Relaxed crystal structures

PbCuF4 (I4/mcm), relaxed in r2SCAN:
{"group": "I4/mcm", "cell": {"a": 5.721, "c": 10.778}, "sites": [["Pb", "4a", 0, 0, 0.25], ["Cu", "4d", 0, 0.5, 0], ["F", "16l", 0.1681, 0.6681, 0.1218]]}

NaMnF4 (P21/c), relaxed in r2SCAN:
{"group": "P2_1/c", "cell": {"a": 5.79, "b": 4.999, "c": 5.734, "beta": 111.01}, "sites": [["Mn", "2a", 0, 0, 0], ["Na", "2d", 0.5, 0, 0.5], ["F", "4e", 0.1245, 0.2224, 0.2816], ["F", "4e", 0.3024, 0.8382, 0.1038]]}

NiVF4 (Cmmm), relaxed in r2SCAN:
{"group": "Cmmm", "cell": {"a": 6.657, "b": 6.656, "c": 3.155}, "sites": [["V", "2a", 0, 0, 0], ["Ni", "2c", 0.5, 0, 0.5], ["F", "4i", 0, 0.3071, 0], ["F", "4h", 0.1995, 0, 0.5]]}

CuMnF4 (P21/c), relaxed in r2SCAN:
{"group": "P2_1/c", "cell": {"a": 5.117, "b": 5.252, "c": 4.991, "beta": 89.81}, "sites": [["Cu", "2a", 0, 0, 0], ["Mn", "2d", 0.5, 0, 0.5], ["F", "4e", 0.3229, 0.3535, 0.3538], ["F", "4e", 0.177, 0.6406, 0.8029]]}
